Relaxed structures: Y2CBr2

In Y2CBr2, every C atom was replaced by Si or Ge. Each began in the structure of Y2CBr2, and the atoms and the lattice relaxed within its symmetry.

Y2SiBr2 (R-3m), relaxed in rVV10 (our DFT code):
{"group": "R-3m", "cell": {"a": 4.12, "c": 29.278}, "sites": [["Br", "6c", 0, 0, 0.2179], ["Si", "3a", 0, 0, 0], ["Y", "6c", 0, 0, 0.3879]]}

Y2SiBr2 (R-3m), relaxed in HSE06+D3(BJ) (VASP):
{"group": "R-3m", "cell": {"a": 4.06, "c": 28.694}, "sites": [["Br", "6c", 0, 0, 0.2179], ["Si", "3a", 0, 0, 0], ["Y", "6c", 0, 0, 0.3881]]}

Y2SiBr2 (R-3m), relaxed in LDA (CP2K):
{"group": "R-3m", "cell": {"a": 3.975, "c": 28.862}, "sites": [["Br", "6c", 0, 0, 0.2179], ["Si", "3a", 0, 0, 0], ["Y", "6c", 0, 0, 0.3887]]}

Y2GeBr2 (R-3m), relaxed in rVV10 (our DFT code):
{"group": "R-3m", "cell": {"a": 4.15, "c": 29.214}, "sites": [["Br", "6c", 0, 0, 0.2179], ["Ge", "3a", 0, 0, 0], ["Y", "6c", 0, 0, 0.3883]]}

Y2GeBr2 (R-3m), relaxed in HSE06+D3(BJ) (VASP):
{"group": "R-3m", "cell": {"a": 4.079, "c": 28.684}, "sites": [["Br", "6c", 0, 0, 0.2179], ["Ge", "3a", 0, 0, 0], ["Y", "6c", 0, 0, 0.3884]]}

Y2GeBr2 (R-3m), relaxed in LDA (CP2K):
{"group": "R-3m", "cell": {"a": 4.008, "c": 28.722}, "sites": [["Br", "6c", 0, 0, 0.218], ["Ge", "3a", 0, 0, 0], ["Y", "6c", 0, 0, 0.3887]]}
